Relaxed surfaces of YHf3N4 (R-3m)

Miller indices refer to the conventional cell with roughly a = 3.2 Å, c = 31.9 Å. A slab's termination, or an adsorbate's site, needn't be the most stable one. Unless it was free, the lattice is the bulk crystal's, which may come from another functional.

A (01-18) slab (15 Hf, 20 N and 5 Y atoms), relaxed in PBEsol:
40
Lattice="3.2287 0 0 0 12.9789 0 0 0 24.6552" pbc="T T F"
N 0 3.133 7.632
N 0 0.014 7.743
Y 1.614 4.98 7.683
Hf 1.614 1.617 7.831
N 0 6.753 7.754
N 0 9.854 7.763
Hf 1.614 8.276 7.946
Hf 1.614 11.414 7.939
N 1.614 1.588 9.925
Y 0 3.366 10.028
N 1.614 5.101 10.045
Hf 0 6.629 10.047
Hf 0 0.024 10.065
N 1.614 8.235 10.077
Hf 0 9.833 10.097
N 1.614 11.423 10.071
Y 1.614 1.734 12.328
Hf 1.614 5.036 12.333
N 0 6.632 12.296
Hf 1.614 8.223 12.328
Hf 1.614 11.41 12.323
N 0 12.949 12.276
N 0 3.497 12.38
N 0 9.814 12.359
Y 0 0.101 14.627
Hf 0 3.443 14.59
N 1.614 5.024 14.584
Hf 0 6.614 14.559
N 1.614 8.212 14.578
Hf 0 9.818 14.608
N 1.614 11.345 14.611
N 1.614 1.879 14.73
Hf 1.614 5.033 16.716
Hf 1.614 8.171 16.709
Hf 1.614 1.85 16.824
N 0 3.454 16.912
N 0 6.593 16.892
N 0 9.693 16.901
N 0 0.335 17.023
Y 1.614 11.467 16.972

A (0 1 -1 11) slab (36 Hf, 48 N and 12 Y atoms), relaxed in PBEsol:
96
Lattice="6.4575 0 0 1.6144 14.7638 0 0 0 27.3718" pbc="T T F"
Y 6.456 0.433 7.561
N 1.53 1.918 8.051
N 4.926 1.919 8.053
Hf 3.223 3.227 8.379
Hf 6.459 3.402 8.454
N 1.639 4.877 8.471
N 4.821 4.877 8.489
Hf 3.225 6.357 8.875
Hf 6.464 6.397 8.891
N 1.618 7.94 8.91
N 4.841 7.939 8.914
Hf 3.228 9.492 9.23
Hf 6.46 9.497 9.234
N 4.841 11.005 9.25
N 1.616 10.985 9.282
Y 3.236 12.778 9.492
Y 6.45 12.779 9.498
N 1.612 14.569 9.821
N 4.841 14.531 9.99
Hf 1.642 1.267 10.175
Hf 4.808 1.262 10.165
N 3.228 2.892 10.457
N 6.453 2.896 10.488
Hf 1.616 4.485 10.771
Hf 4.842 4.477 10.791
N 3.233 6.045 10.979
N 6.455 6.046 10.992
Hf 1.611 7.596 11.214
Hf 4.847 7.599 11.215
N 3.23 9.161 11.3
N 6.456 9.167 11.306
Y 1.614 10.914 11.653
Y 4.843 10.913 11.65
N 3.224 12.624 11.922
N 6.461 12.624 11.922
Hf 1.611 14.157 12.082
Hf 4.843 14.129 12.156
N 1.613 0.949 12.442
N 4.843 0.949 12.445
Hf 3.224 2.514 12.676
Hf 6.463 2.535 12.697
N 1.616 4.071 13.016
N 4.841 4.077 13.003
Hf 3.223 5.666 13.188
Hf 6.464 5.669 13.189
N 1.616 7.2 13.392
N 4.842 7.199 13.39
Y 3.23 8.941 13.687
Y 6.457 8.936 13.685
N 1.613 10.677 13.98
N 4.844 10.677 13.982
Hf 3.223 12.208 14.182
Hf 6.463 12.211 14.184
N 1.613 13.805 14.356
N 4.846 13.799 14.369
Hf 1.609 0.578 14.674
Hf 4.847 0.599 14.695
N 3.229 2.164 14.927
N 6.459 2.164 14.929
Hf 4.843 3.747 15.216
Hf 1.617 3.72 15.29
N 3.225 5.252 15.45
N 6.462 5.253 15.45
Y 1.615 6.963 15.718
Y 4.843 6.964 15.722
N 3.23 8.71 16.066
N 6.456 8.716 16.072
Hf 1.618 10.281 16.158
Hf 4.839 10.278 16.157
N 3.232 11.831 16.38
N 6.453 11.832 16.393
Hf 1.612 13.392 16.6
Hf 4.844 13.4 16.58
N 1.619 0.217 16.884
N 4.844 0.221 16.915
Hf 6.43 1.846 17.196
Hf 3.264 1.851 17.207
N 4.845 3.346 17.382
N 1.616 3.308 17.551
Y 3.236 5.097 17.874
Y 6.45 5.099 17.879
N 1.613 6.892 18.09
N 4.845 6.872 18.122
Hf 3.226 8.379 18.138
Hf 6.458 8.385 18.141
N 1.611 9.937 18.462
N 4.845 9.937 18.458
Hf 3.223 11.48 18.481
Hf 6.461 11.52 18.497
N 1.59 13 18.901
N 4.865 13 18.882
Hf 3.227 14.475 18.917
Hf 6.463 14.65 18.993
N 3.146 1.194 19.319
N 6.541 1.195 19.321
Y 1.615 2.68 19.811

A (01-15) slab (24 Hf, 32 N and 8 Y atoms), relaxed in PBEsol:
64
Lattice="6.4575 0 0 1.6144 11.6004 0 0 0 25.5424" pbc="T T F"
Y 1.62 11.169 7.44
N 3.125 9.648 7.932
N 6.566 9.65 7.934
Hf 4.844 8.347 8.374
Hf 1.615 8.21 8.452
N 6.432 6.718 8.649
N 3.257 6.723 8.652
Hf 1.612 5.223 9.147
Hf 4.848 5.257 9.129
N 3.235 3.693 9.285
N 6.451 3.715 9.325
Hf 1.63 2.17 9.629
Hf 4.827 2.183 9.642
N 6.459 0.607 9.68
N 3.229 0.708 9.943
Y 3.259 10.548 10.119
Y 6.428 10.55 10.117
N 4.843 8.749 10.423
N 1.616 8.727 10.465
Hf 3.226 7.23 10.928
Hf 6.461 7.231 10.926
N 1.617 5.679 11.204
N 4.841 5.672 11.192
Hf 3.225 4.12 11.568
Hf 6.464 4.131 11.58
N 1.604 2.534 11.704
N 4.853 2.544 11.719
Hf 6.457 0.978 12.122
Hf 3.228 0.995 12.169
N 3.229 11.079 12.433
N 6.456 11.081 12.43
Y 1.612 9.355 12.78
Y 4.845 9.352 12.763
N 3.228 7.629 13.109
N 6.459 7.627 13.112
Hf 1.615 6.112 13.373
Hf 4.844 6.129 13.421
N 3.239 4.573 13.838
N 6.448 4.564 13.823
Hf 1.619 2.987 13.974
Hf 4.837 2.976 13.963
N 3.226 1.428 14.338
N 6.46 1.436 14.35
Hf 3.232 11.477 14.615
Hf 6.454 11.477 14.616
N 1.614 9.958 15.12
N 4.841 9.98 15.077
Y 3.199 8.16 15.424
Y 6.487 8.158 15.426
N 1.614 6.399 15.599
Hf 3.214 4.937 15.913
Hf 6.473 4.924 15.901
N 4.841 6.5 15.863
N 4.85 3.392 16.217
N 1.608 3.414 16.258
Hf 3.231 1.884 16.396
Hf 6.452 1.851 16.414
N 1.586 0.384 16.89
N 4.868 0.389 16.893
Hf 4.842 10.497 17.091
Hf 1.613 10.36 17.168
N 3.333 9.059 17.611
N 6.349 9.057 17.609
Y 4.837 7.539 18.103

A (0 1 -1 11) slab (18 Hf, 24 N and 6 Y atoms), relaxed in PBEsol with the first 18 atoms held:
48
Lattice="3.2287 0 0 1.6144 14.7638 0 0 0 26.9991" pbc="T T F"
Y 1.614 3.113 11.301
N 3.229 4.841 11.674
Hf 1.614 6.37 11.854
N 3.229 7.95 12.083
Hf 1.614 9.524 12.307
N 3.229 11.098 12.531
Hf 1.614 12.678 12.761
N 3.229 14.207 12.94
Y 3.229 1.171 13.313
N 1.614 2.9 13.686
Hf 3.229 4.428 13.866
N 1.614 6.008 14.095
Hf 3.229 7.582 14.319
N 1.614 9.157 14.543
Hf 3.229 10.736 14.773
N 1.614 12.265 14.952
Y 3.229 13.993 15.325
N 3.229 0.958 15.698
N 3.229 8.979 7.795
Hf 1.614 10.227 7.975
N 3.229 11.914 8.067
Hf 1.614 13.395 8.44
N 1.614 0.203 8.492
Hf 3.229 1.775 8.848
N 1.614 3.275 8.894
Y 3.229 5.039 9.265
N 1.614 6.748 9.647
Hf 3.229 8.225 9.727
N 1.614 9.883 10.067
Hf 3.229 11.492 10.347
N 1.615 13.055 10.534
Hf 3.229 14.608 10.783
N 3.229 1.401 10.915
Hf 1.614 2.508 15.836
N 3.229 4.062 16.08
Hf 1.614 5.625 16.276
N 3.229 7.219 16.532
Hf 1.614 8.844 16.776
N 3.229 10.332 17.056
Y 1.614 12.128 17.444
N 3.229 13.891 17.699
Hf 3.228 0.613 17.773
N 1.615 2.169 18.125
Hf 3.229 3.743 18.187
N 1.614 5.23 18.583
Hf 3.229 6.788 18.595
N 1.614 8.26 18.991
Y 3.229 9.824 19.396

A (01-15) slab (12 Hf, 16 N and 4 Y atoms), relaxed in PBEsol with the first 12 atoms held:
32
Lattice="3.2287 0 0 1.6144 11.6004 0 0 0 25.2925" pbc="T T F"
Hf 3.229 7.231 10.822
N 1.614 5.67 11.155
Hf 3.229 4.115 11.491
N 1.614 2.561 11.827
Hf 3.229 1 12.16
N 3.229 11.104 12.521
Y 1.614 9.354 12.771
N 3.229 7.603 13.021
Hf 1.614 6.108 13.383
N 3.229 4.546 13.716
Hf 1.614 2.992 14.052
N 3.229 1.438 14.387
Y 1.614 11.458 7.551
N 3.229 9.807 7.897
Hf 1.614 8.347 8.391
N 3.229 6.759 8.571
Hf 1.614 5.266 9.06
N 3.229 3.707 9.262
Hf 1.614 2.172 9.602
N 3.229 0.648 9.894
Y 3.229 10.548 10.193
N 1.614 8.745 10.448
Hf 3.229 11.499 14.682
N 1.614 9.976 15.12
N 1.614 6.41 15.589
Y 3.229 8.148 15.584
Hf 3.229 4.923 15.801
N 1.614 3.468 16.312
Hf 3.229 1.922 16.458
N 1.614 0.496 16.898
Hf 1.614 10.41 17.214
N 3.229 9.231 17.509

A (0001) slab (6 Hf, 8 N and 2 Y atoms), relaxed in PBEsol:
16
Lattice="3.2287 0 0 0 5.5923 0 0 0 25.9232" pbc="T T F"
Y 0 5.42 7.821
N 1.614 0.846 9.117
N 0 3.793 9.27
Hf 0 1.888 10.26
Hf 1.614 4.614 10.44
N 0 0.04 11.679
N 1.614 2.764 11.665
Hf 1.614 0.932 12.962
Hf 0 3.728 12.962
N 0 1.824 14.244
N 1.614 4.693 14.258
Hf 1.614 2.842 15.483
Hf 0 5.568 15.663
N 0 3.663 16.653
N 1.614 1.018 16.806
Y 0 2.036 18.102
